Relaxed structures from a DFT study of a vacancy of Sn in free-standing monolayer 1T-SnS2

They can include metastable forms and reference structures, such as a clean host or a free molecule. Learned potentials proposed many of the starting structures, and made any amorphous part.

A slab (S72Sn35, charge +2), relaxed in r2SCAN+rVV10:
107
Lattice="21.931 0 0 -10.9655 18.9928 0 0 0 19" pbc="T T F"
S 19.865 1.188 7.385
S 16.275 1.068 7.705
S 18.174 4.358 7.7
S 0.196 4.203 7.899
S 14.547 4.26 7.885
S -1.823 7.43 7.916
S 7.42 16.716 7.909
S 3.619 16.853 7.928
S 12.703 1.051 7.961
S 10.911 4.223 8.024
S 1.869 7.382 8.042
S 12.76 7.43 8.024
S 16.402 7.463 7.955
S 0.006 10.568 8.045
S 9.046 1.036 8.127
S 3.686 4.176 8.111
S 7.269 4.181 8.117
S 5.49 7.379 8.065
S 9.123 7.394 8.061
S 3.663 10.548 8.069
S 7.32 10.549 8.071
S -3.677 10.599 8.064
S 10.976 10.605 8.124
S 14.587 10.638 8.128
S -1.857 13.732 8.125
S 1.818 13.703 8.052
S 5.505 13.681 8.052
S 9.189 13.709 8.121
S -0.051 16.874 8.07
S -5.518 13.779 8.245
S -3.728 16.877 8.245
S 5.29 0.954 8.384
S 12.781 13.93 8.39
S -7.401 16.93 8.493
S 1.045 0.64 8.691
S 10.93 17.76 8.696
Sn 18.273 0.09 8.892
Sn 20.021 3.119 8.887
Sn 16.427 3.175 9.221
Sn 14.612 0.016 9.338
Sn 18.255 6.328 9.329
Sn 12.786 3.168 9.419
Sn 14.614 6.332 9.417
Sn -0.052 6.37 9.388
Sn 5.421 15.849 9.401
Sn 10.969 0.002 9.521
Sn 7.323 6.325 9.544
Sn 10.969 6.326 9.498
Sn 3.687 6.393 9.549
Sn -1.842 9.507 9.475
Sn 1.812 9.511 9.521
Sn 5.479 9.496 9.54
Sn 9.148 9.485 9.549
Sn 16.446 9.489 9.515
Sn -0.007 12.664 9.546
Sn 3.633 12.664 9.529
Sn 1.81 15.831 9.485
Sn 9.147 3.162 9.558
Sn 1.898 3.442 9.639
Sn 12.799 9.487 9.56
Sn -3.646 12.65 9.616
Sn 7.27 12.599 9.559
Sn 8.933 15.624 9.649
Sn -1.815 15.822 9.618
Sn 5.512 3.141 9.652
Sn -7.291 12.647 9.704
Sn 10.999 12.645 9.662
Sn -3.635 18.98 9.7
Sn -5.433 15.796 9.811
Sn -9.001 15.85 10.161
Sn -7.265 18.858 10.156
S 0.178 1.599 10.27
S 9.668 18.038 10.276
S 18.377 2.051 10.535
S -1.805 5.065 10.657
S 5.676 18.022 10.667
S 14.699 2.114 10.792
S 16.484 5.206 10.788
S 12.823 5.257 10.912
S -3.627 8.347 10.902
S -0.034 8.405 10.931
S 3.668 14.815 10.942
S 1.92 17.958 10.911
S 11.014 2.119 10.969
S 5.457 5.299 11.035
S 9.148 5.283 11
S 7.3 8.443 11.004
S 10.963 8.424 11.003
S 14.637 8.391 10.967
S 3.641 8.458 11.014
S -1.804 11.562 11.016
S 1.827 11.602 11.004
S 5.458 11.604 11.02
S 9.104 11.611 11.044
S 0.047 14.769 11.02
S 7.336 2.133 11.114
S 3.534 2.213 11.137
S 1.75 5.388 11.053
S -5.439 11.521 11.076
S 12.786 11.568 11.119
S 7.174 14.779 11.064
S 10.815 14.822 11.147
S -1.737 17.94 11.077
S -3.573 14.722 11.154
S -7.179 14.624 11.346
S -5.292 17.896 11.343
S -8.93 17.817 11.615

A slab (S72Sn35), relaxed in r2SCAN+rVV10:
107
Lattice="21.931 0 0 -10.9655 18.9928 0 0 0 19" pbc="T T F"
S 1.987 1.15 7.412
S 5.569 1.031 7.744
S 3.676 4.311 7.742
S -0.191 4.287 7.841
S -7.35 16.688 7.843
S 7.323 4.23 7.897
S 1.818 7.449 7.913
S -3.608 16.847 7.916
S 9.194 1.04 7.963
S 10.98 4.213 8.023
S -1.877 7.426 7.99
S 5.496 7.446 7.96
S 9.136 7.406 8.022
S 16.414 7.397 8.039
S 14.611 10.521 8.04
S -3.656 10.554 8.024
S 0.013 10.591 8.019
S -5.475 13.658 7.992
S -1.79 13.714 8.021
S 12.877 1.042 8.118
S 14.623 4.193 8.111
S 18.159 4.26 8.052
S 12.781 7.382 8.053
S 3.686 10.617 8.055
S 7.339 10.635 8.116
S 10.941 10.572 8.11
S 12.767 13.601 8.053
S 1.887 13.755 8.107
S 0.069 16.881 8.058
S 5.549 13.808 8.217
S 3.764 16.899 8.218
S 16.639 1.013 8.332
S 9.195 13.907 8.331
S 7.473 16.979 8.443
S 20.527 1.06 8.677
S 11.18 17.25 8.678
Sn 3.528 0.009 8.948
Sn 1.769 3.056 8.946
Sn 5.416 3.13 9.235
Sn 3.627 6.3 9.336
Sn -3.698 18.988 9.339
Sn 9.098 3.149 9.415
Sn 7.274 6.309 9.413
Sn 0.015 6.357 9.358
Sn -5.455 15.831 9.36
Sn 10.964 0.002 9.507
Sn 12.767 3.161 9.549
Sn -1.952 3.38 9.5
Sn 10.934 6.315 9.494
Sn 14.594 6.329 9.533
Sn -3.693 6.395 9.502
Sn -5.485 9.498 9.505
Sn -1.814 9.518 9.476
Sn 1.843 9.516 9.461
Sn 5.481 9.498 9.504
Sn 9.118 9.481 9.547
Sn 12.775 9.479 9.532
Sn -7.276 12.601 9.504
Sn -3.632 12.668 9.477
Sn 0.028 12.681 9.518
Sn -9.017 15.616 9.502
Sn -1.805 15.835 9.464
Sn 16.417 3.165 9.647
Sn 10.947 12.639 9.646
Sn 3.688 12.688 9.597
Sn 1.864 15.847 9.599
Sn 14.66 0.008 9.672
Sn 7.335 12.696 9.67
Sn 5.546 15.867 9.775
Sn 9.193 15.941 10.056
Sn 7.433 18.989 10.056
S -0.215 1.746 10.323
S -9.563 17.937 10.325
S 3.487 2.017 10.562
S 1.766 5.088 10.673
S -5.679 17.983 10.675
S 7.196 2.097 10.793
S 5.411 5.188 10.791
S 9.074 5.242 10.905
S 0.021 8.423 10.897
S 3.622 8.36 10.892
S -3.663 14.803 10.899
S -1.917 17.954 10.894
S 10.892 2.115 10.956
S 12.752 5.283 10.991
S 16.439 5.338 11.016
S -1.804 5.395 10.951
S 7.275 8.38 10.953
S 10.948 8.407 10.99
S 14.618 8.443 10.985
S -3.649 8.475 10.968
S 5.466 11.55 11.048
S -5.453 11.599 10.969
S -1.819 11.614 10.957
S 1.826 11.589 10.988
S 12.839 11.571 11.016
S -7.198 14.737 10.953
S -0.018 14.783 10.99
S 14.571 2.149 11.094
S 9.144 11.548 11.092
S 3.64 14.766 11.114
S 1.768 17.956 11.05
S 18.314 2.309 11.161
S 11.154 14.71 11.162
S 7.288 14.686 11.264
S 5.395 17.965 11.264
S 8.978 17.849 11.588

A slab (S72Sn35), relaxed in r2SCAN+rVV10:
107
Lattice="21.931 0 0 -10.9655 18.9928 0 0 0 19" pbc="T T F"
S 19.827 1.224 7.516
S 16.324 1.074 7.842
S 18.151 4.388 7.762
S 0.076 4.202 7.938
S 14.526 4.267 7.929
S 9.183 13.581 7.922
S 7.402 16.886 7.899
S 12.717 1.055 8.013
S 3.724 4.167 8.024
S -1.827 7.432 7.955
S 1.85 7.369 8.034
S 12.753 7.41 8.03
S 16.403 7.463 7.974
S 7.306 10.523 8.034
S -3.652 10.587 8.048
S 0.019 10.564 8.046
S 5.511 13.714 8.004
S 3.657 16.88 7.981
S 9.052 1.036 8.138
S 7.27 4.174 8.127
S 10.904 4.216 8.055
S 5.477 7.362 8.059
S 9.112 7.371 8.058
S 3.668 10.546 8.057
S 10.98 10.544 8.061
S 14.612 10.591 8.077
S -1.819 13.733 8.101
S 1.841 13.719 8.053
S -5.473 13.767 8.141
S -0.015 16.878 8.084
S 12.828 13.777 8.172
S -3.692 16.881 8.197
S 11.074 16.929 8.182
S 5.297 0.985 8.338
S -7.325 16.988 8.328
S 1.116 0.938 8.855
Sn 19.946 3.139 9.004
Sn 18.359 0.132 9.153
Sn 9.262 15.707 9.191
Sn 16.39 3.203 9.285
Sn 14.645 0.028 9.415
Sn 1.944 3.249 9.409
Sn -0.051 6.327 9.417
Sn 18.24 6.347 9.378
Sn 14.597 6.354 9.444
Sn 5.546 15.886 9.407
Sn 12.77 3.168 9.467
Sn 3.658 6.345 9.516
Sn 7.306 6.318 9.54
Sn 10.953 6.33 9.516
Sn -5.489 9.509 9.5
Sn -1.831 9.506 9.483
Sn 1.825 9.504 9.513
Sn 5.491 9.502 9.518
Sn 9.142 9.494 9.512
Sn 12.795 9.5 9.533
Sn 0.016 12.672 9.537
Sn 3.681 12.689 9.503
Sn 7.336 12.666 9.462
Sn 11.017 12.65 9.54
Sn 1.862 15.842 9.507
Sn 0.002 18.989 9.54
Sn 9.13 3.152 9.577
Sn -7.306 12.674 9.587
Sn -3.651 12.668 9.562
Sn -1.816 15.826 9.596
Sn 5.501 3.114 9.657
Sn -5.5 15.811 9.704
Sn -3.674 18.964 9.673
Sn -9.186 15.916 9.757
Sn -7.374 18.867 10.073
S -0.263 1.147 10.522
S 18.243 2.224 10.681
S -1.839 5.119 10.734
S 16.431 5.271 10.834
S 7.432 14.896 10.82
S 5.648 18.027 10.781
S 9.435 18.617 10.795
S 14.648 2.146 10.864
S 1.75 5.212 10.935
S 12.795 5.274 10.94
S -3.637 8.385 10.919
S -0.009 8.397 10.936
S 3.738 14.816 10.933
S 1.911 17.96 10.948
S 10.988 2.116 10.998
S 5.437 5.286 11.015
S 9.126 5.282 11.012
S 3.64 8.431 10.986
S 7.296 8.439 10.987
S 10.95 8.43 10.986
S 14.62 8.422 10.964
S -5.452 11.555 11.014
S -1.799 11.579 10.991
S 1.859 11.609 10.981
S 5.513 11.641 10.963
S 9.124 11.609 10.958
S 12.782 11.569 11.037
S 10.844 14.74 11.006
S 0.06 14.773 11.009
S 7.33 2.117 11.114
S 3.56 2.205 11.136
S -7.287 14.674 11.121
S -3.606 14.735 11.082
S -1.756 17.933 11.065
S -5.347 17.897 11.258
S -8.95 17.686 11.484

A slab (S72Sn35), relaxed in r2SCAN+rVV10:
107
Lattice="21.931 0 0 -10.9655 18.9928 0 0 0 19" pbc="T T F"
S 19.911 1.182 7.433
S 3.581 0.886 7.779
S 16.351 1.042 7.771
S 0.15 4.319 7.849
S 18.271 4.29 7.831
S 5.561 1.347 7.9
S 14.609 4.232 7.949
S 7.355 16.706 7.858
S 3.606 16.854 7.916
S 9.073 1.073 8.03
S 12.743 1.053 7.955
S 10.955 4.234 8.037
S -1.834 7.448 7.95
S 1.856 7.439 8.034
S 16.422 7.425 8.022
S -0.028 10.584 8.034
S 3.645 10.557 8.05
S 1.783 13.711 8.012
S 5.472 13.666 8.006
S -0.074 16.883 8.015
S 3.642 4.272 8.124
S 7.315 4.294 8.105
S 5.492 7.401 8.094
S 9.143 7.4 8.104
S 12.787 7.397 8.087
S 7.314 10.527 8.083
S -3.701 10.581 8.079
S 9.169 13.622 8.094
S -1.905 13.726 8.079
S -3.797 16.865 8.134
S 10.972 10.545 8.165
S 14.575 10.596 8.173
S -5.562 13.718 8.211
S 12.709 13.808 8.366
S -7.525 16.738 8.451
S 10.825 17.314 8.71
Sn 18.4 0.033 8.959
Sn -1.696 3.011 9.07
Sn 16.531 3.128 9.293
Sn 14.665 -0.001 9.352
Sn 12.833 3.149 9.439
Sn 18.304 6.277 9.399
Sn -0.04 6.35 9.396
Sn 1.801 15.835 9.442
Sn 5.452 15.84 9.371
Sn 10.976 0.006 9.46
Sn 9.155 3.186 9.515
Sn 10.987 6.316 9.547
Sn 14.653 6.291 9.483
Sn -1.855 9.497 9.489
Sn 1.795 9.523 9.506
Sn 5.464 9.51 9.54
Sn 7.268 12.621 9.529
Sn -0.036 12.674 9.507
Sn 3.623 12.675 9.486
Sn 9.021 15.666 9.515
Sn -1.871 15.826 9.526
Sn -3.64 18.979 9.539
Sn 5.497 3.258 9.625
Sn 1.826 3.357 9.605
Sn 3.648 6.403 9.557
Sn 7.331 6.361 9.581
Sn 9.141 9.477 9.586
Sn 12.799 9.457 9.618
Sn 16.442 9.467 9.558
Sn -3.695 12.647 9.597
Sn 10.959 12.601 9.694
Sn 14.58 12.643 9.723
Sn -5.563 15.776 9.715
Sn 12.708 15.829 10.078
Sn -7.54 18.84 10.068
S 9.61 17.964 10.339
S 0.154 1.858 10.374
S 18.418 1.987 10.623
S -1.786 5.131 10.746
S 5.662 17.976 10.691
S 14.71 2.082 10.825
S 10.999 2.096 10.932
S 16.503 5.177 10.864
S -3.632 8.364 10.941
S -0.03 8.434 10.932
S 3.644 14.811 10.899
S 1.882 17.95 10.878
S 7.338 2.112 10.984
S 12.832 5.222 10.956
S 9.162 5.263 11.023
S 1.787 5.393 11.012
S 14.644 8.363 11.022
S 3.633 8.491 11.011
S 7.29 8.453 11.038
S -1.832 11.599 10.996
S 1.804 11.633 10.968
S 5.439 11.62 10.992
S -0.008 14.795 10.956
S 7.2 14.76 10.966
S -1.809 17.951 10.971
S 3.66 2.189 11.061
S 5.479 5.33 11.061
S 10.96 8.395 11.056
S -5.465 11.537 11.086
S 9.066 11.572 11.063
S -3.648 14.78 11.073
S -5.428 18.02 11.076
S 12.769 11.523 11.159
S 10.753 14.694 11.197
S -7.28 14.649 11.306
S -9.081 17.827 11.567

A slab (S72Sn35, charge +1, net moment 1 μB), relaxed in r2SCAN+rVV10:
107
Lattice="21.931 0 0 -10.9655 18.9928 0 0 0 19" pbc="T T F"
S 19.979 1.19 7.633
S 18.076 4.409 7.68
S 16.325 1.105 7.807
S 0.072 4.171 7.894
S 14.515 4.263 7.916
S -1.831 7.424 7.904
S 16.388 7.463 7.933
S 9.175 13.623 7.896
S 7.41 16.908 7.868
S 12.73 1.058 8.001
S 3.679 4.131 7.984
S 10.905 4.212 8.028
S 1.846 7.364 7.983
S 5.468 7.351 8.012
S 9.11 7.364 8.016
S 12.747 7.401 7.994
S 3.668 10.549 8.018
S 7.304 10.526 7.993
S 10.971 10.528 8.002
S -3.652 10.58 8.009
S 0.023 10.565 8.009
S 14.616 10.568 8.022
S 1.849 13.725 8.032
S 5.514 13.724 7.974
S 12.849 13.705 8.046
S 3.671 16.889 7.967
S 11.12 16.853 8.006
S 9.075 1.036 8.099
S 7.271 4.173 8.071
S -5.462 13.743 8.078
S -1.807 13.732 8.067
S -3.662 16.881 8.137
S 0.002 16.882 8.067
S 5.337 0.992 8.226
S -7.289 16.959 8.197
S 1.137 0.792 8.813
Sn 19.861 3.247 8.889
Sn 18.307 0.142 9.098
Sn 9.288 15.775 9.196
Sn 16.365 3.207 9.286
Sn 18.223 6.384 9.325
Sn 14.636 0.022 9.399
Sn 1.903 3.207 9.394
Sn -0.04 6.339 9.366
Sn 14.583 6.356 9.419
Sn -1.825 9.511 9.441
Sn 7.345 12.675 9.425
Sn 5.556 15.877 9.387
Sn 9.127 3.153 9.54
Sn 12.759 3.171 9.457
Sn 3.649 6.335 9.467
Sn 7.299 6.318 9.492
Sn 10.943 6.33 9.486
Sn 1.832 9.507 9.474
Sn 5.489 9.502 9.475
Sn 9.132 9.491 9.468
Sn 12.786 9.495 9.485
Sn 16.436 9.513 9.464
Sn -7.302 12.648 9.517
Sn 10.997 12.637 9.457
Sn -3.637 12.661 9.519
Sn 0.026 12.671 9.51
Sn 3.689 12.688 9.478
Sn 1.871 15.838 9.496
Sn 12.77 15.819 9.536
Sn 0.008 18.987 9.526
Sn 5.498 3.122 9.576
Sn -5.467 15.795 9.609
Sn -1.799 15.82 9.564
Sn -3.652 18.963 9.614
Sn -7.321 18.873 9.872
S 18.313 2.205 10.629
S 0.069 0.509 10.664
S -1.853 5.127 10.661
S 9.422 18.294 10.7
S 16.449 5.271 10.802
S 7.444 14.902 10.797
S 5.662 18.04 10.755
S 14.656 2.138 10.855
S 1.732 5.196 10.892
S 12.79 5.277 10.922
S -3.64 8.397 10.882
S -0.012 8.391 10.892
S 3.635 8.418 10.941
S 7.288 8.432 10.944
S 10.945 8.435 10.947
S 14.619 8.425 10.929
S 5.519 11.638 10.926
S 9.134 11.611 10.913
S 10.911 14.743 10.916
S 3.749 14.818 10.916
S 1.912 17.959 10.94
S 10.978 2.114 10.98
S 5.42 5.264 10.961
S 9.11 5.277 10.975
S -5.463 11.575 10.971
S -1.8 11.576 10.958
S 1.861 11.604 10.952
S 12.781 11.582 10.966
S -7.306 14.723 11.02
S -3.615 14.737 11.033
S 0.06 14.769 10.99
S -1.774 17.93 11.037
S 3.545 2.143 11.054
S 7.304 2.105 11.054
S -5.389 17.887 11.164
S -8.92 17.643 11.367

A slab (S72Sn35, charge +1, net moment 1 μB), relaxed in r2SCAN+rVV10:
107
Lattice="21.931 0 0 -10.9655 18.9928 0 0 0 19" pbc="T T F"
S 2.032 1.174 7.393
S 5.612 1.061 7.733
S 3.724 4.334 7.731
S -0.181 4.23 7.863
S 7.357 4.251 7.909
S 1.824 7.432 7.911
S -7.396 16.723 7.873
S -3.622 16.858 7.914
S 9.21 1.055 7.965
S 10.999 4.225 8.037
S 18.186 4.22 8.041
S -1.869 7.4 7.996
S 9.155 7.419 8.043
S 16.424 7.389 8.044
S 5.518 7.454 7.97
S -3.665 10.55 8.03
S 0.005 10.576 8.012
S 3.686 10.604 8.049
S -5.496 13.678 8.005
S -1.808 13.712 8.013
S 0.058 16.885 8.045
S 12.882 1.048 8.115
S 14.637 4.193 8.111
S 12.791 7.39 8.067
S 14.606 10.536 8.051
S 7.348 10.636 8.127
S 10.946 10.585 8.124
S 12.745 13.643 8.056
S 1.873 13.745 8.09
S 5.54 13.795 8.21
S 3.75 16.893 8.204
S 16.646 0.994 8.337
S 9.183 13.921 8.349
S 7.449 16.962 8.442
S 20.63 0.945 8.696
S 11.133 17.396 8.701
Sn 3.593 0.064 8.925
Sn 1.85 3.083 8.921
Sn 5.466 3.158 9.244
Sn 7.294 0.008 9.34
Sn 3.652 6.316 9.34
Sn 9.124 3.161 9.432
Sn 7.298 6.324 9.436
Sn 0.03 6.355 9.364
Sn -5.449 15.846 9.373
Sn 10.967 0.003 9.504
Sn -1.942 3.364 9.493
Sn 10.95 6.324 9.516
Sn 14.603 6.329 9.54
Sn -3.684 6.386 9.503
Sn -5.482 9.5 9.512
Sn -1.813 9.513 9.477
Sn 1.841 9.511 9.455
Sn 5.484 9.499 9.512
Sn 12.781 9.486 9.547
Sn -7.279 12.613 9.515
Sn -3.636 12.67 9.481
Sn 0.018 12.675 9.505
Sn -9.025 15.633 9.507
Sn -1.81 15.836 9.455
Sn 12.778 3.163 9.557
Sn 16.417 3.154 9.637
Sn 9.126 9.488 9.57
Sn 3.669 12.674 9.584
Sn 1.843 15.837 9.58
Sn 14.64 -0.002 9.665
Sn 10.938 12.644 9.652
Sn 7.316 12.682 9.677
Sn 5.501 15.841 9.764
Sn 9.117 15.915 10.085
Sn 7.376 18.936 10.077
S -0.158 1.595 10.297
S -9.665 18.064 10.302
S 3.519 2.036 10.563
S 1.785 5.075 10.663
S -5.678 18.007 10.668
S 7.217 2.104 10.804
S 5.427 5.2 10.805
S 9.094 5.251 10.928
S 0.021 8.411 10.898
S 3.62 8.361 10.896
S -3.67 14.81 10.903
S -1.914 17.953 10.893
S 10.911 2.112 10.965
S -1.776 5.348 10.955
S 12.776 5.284 11.005
S 16.465 5.318 11.011
S 7.282 8.394 10.974
S 10.963 8.422 11.012
S 14.632 8.448 10.994
S -3.638 8.461 10.972
S -5.457 11.613 10.978
S -1.824 11.61 10.955
S 1.813 11.581 10.98
S 12.837 11.602 11.024
S -7.223 14.784 10.967
S -0.031 14.777 10.978
S 1.76 17.945 11.043
S 14.591 2.139 11.095
S 18.366 2.275 11.132
S 5.451 11.548 11.052
S 9.144 11.57 11.109
S 3.612 14.752 11.105
S 11.149 14.774 11.146
S 7.244 14.67 11.28
S 5.358 17.94 11.272
S 8.941 17.83 11.607

A slab (S72Sn35, charge +2), relaxed in HSE06:
107
Lattice="21.9573 0 0 -10.9787 19.0156 0 0 0 19" pbc="T T F"
S 19.889 1.191 7.405
S 16.282 1.084 7.722
S 18.179 4.37 7.719
S 0.187 4.211 7.928
S 14.557 4.271 7.919
S -1.828 7.438 7.938
S 7.424 16.746 7.936
S 3.624 16.879 7.945
S 12.718 1.059 7.988
S 16.418 7.471 7.984
S 3.677 4.171 8.148
S 10.921 4.233 8.06
S 1.872 7.382 8.066
S 5.497 7.383 8.095
S 9.133 7.404 8.097
S 12.772 7.441 8.06
S -3.679 10.606 8.083
S 0.01 10.575 8.06
S 3.673 10.557 8.086
S 7.333 10.564 8.099
S -1.852 13.746 8.138
S 1.826 13.719 8.063
S 5.522 13.703 8.073
S -0.045 16.897 8.087
S 9.063 1.041 8.155
S 7.275 4.186 8.153
S 10.99 10.623 8.156
S 14.606 10.646 8.154
S 9.205 13.746 8.155
S -5.516 13.788 8.264
S -3.72 16.896 8.264
S 5.311 0.947 8.414
S 12.812 13.941 8.418
S -7.387 16.94 8.519
S 1.045 0.621 8.676
S 10.961 17.797 8.679
Sn 18.277 0.1 8.881
Sn 20.029 3.135 8.877
Sn 16.439 3.185 9.237
Sn 14.625 0.019 9.347
Sn 18.274 6.34 9.34
Sn 12.798 3.175 9.439
Sn 14.627 6.344 9.437
Sn -0.056 6.375 9.394
Sn 5.429 15.875 9.403
Sn 10.985 0.003 9.53
Sn 10.979 6.337 9.52
Sn -1.841 9.516 9.478
Sn 1.818 9.52 9.522
Sn 5.487 9.508 9.548
Sn 16.468 9.5 9.526
Sn -0.001 12.677 9.54
Sn 3.643 12.68 9.526
Sn 1.816 15.85 9.483
Sn 9.156 3.167 9.576
Sn 7.329 6.332 9.563
Sn 3.69 6.396 9.562
Sn 9.158 9.501 9.566
Sn 12.814 9.501 9.577
Sn 7.283 12.621 9.569
Sn -3.642 12.66 9.615
Sn -1.807 15.838 9.617
Sn 5.516 3.138 9.67
Sn 1.89 3.441 9.668
Sn -7.291 12.657 9.711
Sn 11.018 12.668 9.676
Sn 8.943 15.657 9.677
Sn -3.629 19 9.71
Sn -5.422 15.807 9.813
Sn -8.983 15.855 10.177
Sn -7.246 18.866 10.174
S 0.203 1.599 10.258
S 9.697 18.041 10.262
S 18.398 2.056 10.518
S -1.817 5.074 10.645
S 5.676 18.052 10.652
S 14.713 2.117 10.79
S 16.503 5.216 10.788
S 12.835 5.267 10.917
S -3.629 8.361 10.896
S -0.031 8.413 10.919
S 3.675 14.834 10.925
S 1.922 17.977 10.901
S 11.026 2.12 10.969
S 5.458 5.302 11.034
S 9.155 5.29 11.005
S 10.975 8.44 11.006
S 14.656 8.405 10.967
S 3.643 8.469 11.005
S 7.306 8.457 11.003
S -1.798 11.574 10.999
S 1.833 11.616 10.985
S 5.464 11.622 11.008
S 9.116 11.635 11.04
S 0.054 14.783 11.002
S 7.347 2.131 11.114
S 3.547 2.199 11.132
S 1.747 5.394 11.057
S -5.437 11.535 11.067
S 12.808 11.585 11.116
S -3.563 14.733 11.139
S 7.18 14.803 11.066
S 10.849 14.842 11.139
S -1.732 17.955 11.068
S -7.165 14.635 11.345
S -5.28 17.903 11.343
S -8.936 17.836 11.595

A slab (S72Sn35, charge +1, net moment 1 μB), relaxed in HSE06:
107
Lattice="21.9573 0 0 -10.9787 19.0156 0 0 0 19" pbc="T T F"
S 19.993 1.207 7.624
S 18.079 4.434 7.663
S 16.339 1.117 7.789
S 0.069 4.177 7.917
S 14.525 4.277 7.904
S -1.834 7.436 7.911
S 16.402 7.48 7.933
S 9.191 13.64 7.906
S 3.681 16.909 7.947
S 7.429 16.934 7.87
S 12.742 1.063 7.98
S 3.674 4.125 8.009
S 10.91 4.222 8.02
S 1.847 7.361 8.004
S 5.468 7.352 8.026
S 9.115 7.374 8.02
S 12.757 7.415 7.993
S 7.312 10.535 7.997
S 10.982 10.543 8.009
S -3.657 10.592 8.011
S 0.025 10.57 8.011
S 3.672 10.553 8.021
S 14.632 10.582 8.027
S 1.855 13.736 8.018
S 5.526 13.739 7.968
S 0.001 16.9 8.049
S 11.145 16.851 8.016
S 9.08 1.038 8.094
S 7.271 4.177 8.08
S -1.809 13.745 8.06
S 12.869 13.713 8.057
S -5.47 13.761 8.084
S -3.671 16.902 8.144
S -7.297 16.997 8.232
S 5.343 0.985 8.257
S 1.105 0.816 8.894
Sn 19.858 3.27 8.851
Sn 18.322 0.155 9.07
Sn 9.306 15.799 9.197
Sn 16.371 3.216 9.26
Sn 18.235 6.401 9.311
Sn 14.651 0.025 9.36
Sn 1.901 3.212 9.413
Sn 12.769 3.177 9.426
Sn -0.05 6.345 9.367
Sn 14.594 6.368 9.401
Sn -1.829 9.523 9.429
Sn 7.357 12.692 9.409
Sn 5.569 15.9 9.359
Sn 9.137 3.157 9.522
Sn 3.651 6.34 9.473
Sn 7.305 6.325 9.485
Sn 10.952 6.339 9.469
Sn 1.833 9.517 9.468
Sn 5.496 9.513 9.465
Sn 9.141 9.503 9.458
Sn 12.798 9.507 9.474
Sn 16.452 9.527 9.453
Sn -7.31 12.66 9.512
Sn -3.64 12.675 9.502
Sn 0.029 12.685 9.486
Sn 3.697 12.704 9.454
Sn 11.01 12.652 9.453
Sn -1.797 15.836 9.539
Sn 12.785 15.827 9.534
Sn 1.877 15.857 9.458
Sn 0.01 19.01 9.491
Sn 5.508 3.121 9.581
Sn -5.469 15.807 9.607
Sn -3.647 18.983 9.608
Sn -7.299 18.884 9.919
S 18.321 2.22 10.585
S -1.877 5.137 10.629
S 0.091 0.442 10.716
S 5.662 18.071 10.705
S 9.41 18.308 10.693
S 14.664 2.14 10.808
S 16.458 5.28 10.766
S 7.451 14.919 10.763
S 10.993 2.114 10.936
S 1.726 5.195 10.889
S 5.425 5.266 10.947
S 9.12 5.281 10.945
S 12.799 5.281 10.884
S -3.65 8.412 10.855
S -0.015 8.403 10.871
S 3.638 8.43 10.922
S 7.293 8.442 10.919
S 10.954 8.442 10.918
S 14.631 8.434 10.9
S -5.467 11.589 10.945
S -1.798 11.593 10.925
S 1.865 11.623 10.917
S 9.14 11.623 10.889
S 12.797 11.591 10.946
S 5.524 11.656 10.892
S 0.068 14.789 10.944
S 3.754 14.841 10.868
S 10.928 14.751 10.905
S 1.915 17.981 10.886
S 7.323 2.105 11.033
S -7.31 14.737 10.999
S -3.607 14.75 11.003
S -1.762 17.948 10.999
S 3.557 2.138 11.051
S -5.367 17.894 11.166
S -8.92 17.652 11.376

A slab (S72Sn35), relaxed in HSE06:
107
Lattice="21.9573 0 0 -10.9787 19.0156 0 0 0 19" pbc="T T F"
S 19.818 1.252 7.521
S 18.146 4.416 7.776
S 16.333 1.08 7.868
S 0.055 4.224 7.949
S 9.193 13.571 7.948
S 7.414 16.911 7.932
S 12.731 1.055 8.048
S 3.73 4.158 8.039
S 14.529 4.279 7.962
S -1.841 7.451 7.979
S 16.41 7.483 8.01
S 5.521 13.726 8.036
S 3.664 16.897 8.013
S 10.913 4.22 8.096
S 1.852 7.372 8.059
S 5.485 7.361 8.087
S 9.124 7.376 8.098
S 12.763 7.422 8.074
S 7.315 10.524 8.069
S -3.66 10.604 8.089
S 0.02 10.575 8.079
S 3.674 10.553 8.087
S 10.994 10.551 8.107
S 14.627 10.605 8.126
S -1.818 13.746 8.144
S 1.846 13.731 8.088
S -0.011 16.893 8.125
S 9.073 1.032 8.178
S 7.281 4.171 8.163
S -5.476 13.778 8.188
S 12.852 13.782 8.216
S -3.689 16.894 8.248
S 11.091 16.901 8.187
S 5.329 0.964 8.385
S -7.317 17.017 8.384
S 1.041 0.989 8.912
Sn 19.941 3.165 8.996
Sn 18.382 0.147 9.167
Sn 9.274 15.702 9.185
Sn 16.395 3.212 9.293
Sn 14.664 0.028 9.431
Sn 1.935 3.256 9.396
Sn -0.063 6.333 9.414
Sn 18.25 6.364 9.39
Sn 5.559 15.906 9.419
Sn 12.782 3.17 9.491
Sn 3.66 6.344 9.521
Sn 10.963 6.336 9.546
Sn 14.608 6.366 9.47
Sn -5.5 9.523 9.53
Sn -1.835 9.516 9.5
Sn 1.828 9.509 9.525
Sn 5.495 9.505 9.534
Sn 9.15 9.501 9.539
Sn 3.69 12.7 9.519
Sn 7.344 12.671 9.479
Sn 1.872 15.857 9.526
Sn 9.144 3.151 9.603
Sn 7.312 6.319 9.559
Sn 12.808 9.511 9.567
Sn -7.315 12.688 9.623
Sn -3.65 12.677 9.592
Sn 0.022 12.682 9.559
Sn 11.035 12.661 9.568
Sn -1.808 15.837 9.625
Sn 0.011 19.008 9.563
Sn 5.512 3.105 9.673
Sn -5.496 15.815 9.737
Sn -3.657 18.982 9.703
Sn -9.203 15.938 9.774
Sn -7.321 18.863 10.142
S -0.32 1.218 10.534
S 18.246 2.252 10.672
S -1.856 5.135 10.72
S 16.443 5.283 10.835
S 7.448 14.906 10.811
S 5.655 18.053 10.775
S 9.414 18.682 10.792
S 14.659 2.149 10.866
S 1.747 5.197 10.919
S -3.644 8.399 10.924
S -0.007 8.396 10.929
S 3.751 14.831 10.933
S 11.001 2.115 11.008
S 5.434 5.281 11.01
S 9.13 5.284 11.021
S 12.805 5.279 10.951
S 3.641 8.428 10.981
S 7.297 8.441 10.991
S 10.956 8.437 11.001
S 14.634 8.432 10.98
S -5.458 11.571 11.031
S -1.795 11.585 11
S 1.865 11.614 10.982
S 5.518 11.646 10.964
S 9.131 11.619 10.966
S 0.07 14.784 11.018
S 10.857 14.752 11.009
S 1.92 17.978 10.953
S 7.344 2.116 11.125
S 3.567 2.193 11.116
S 12.795 11.58 11.057
S -7.294 14.698 11.136
S -3.599 14.744 11.1
S -1.746 17.949 11.08
S -5.318 17.899 11.297
S -8.971 17.724 11.479
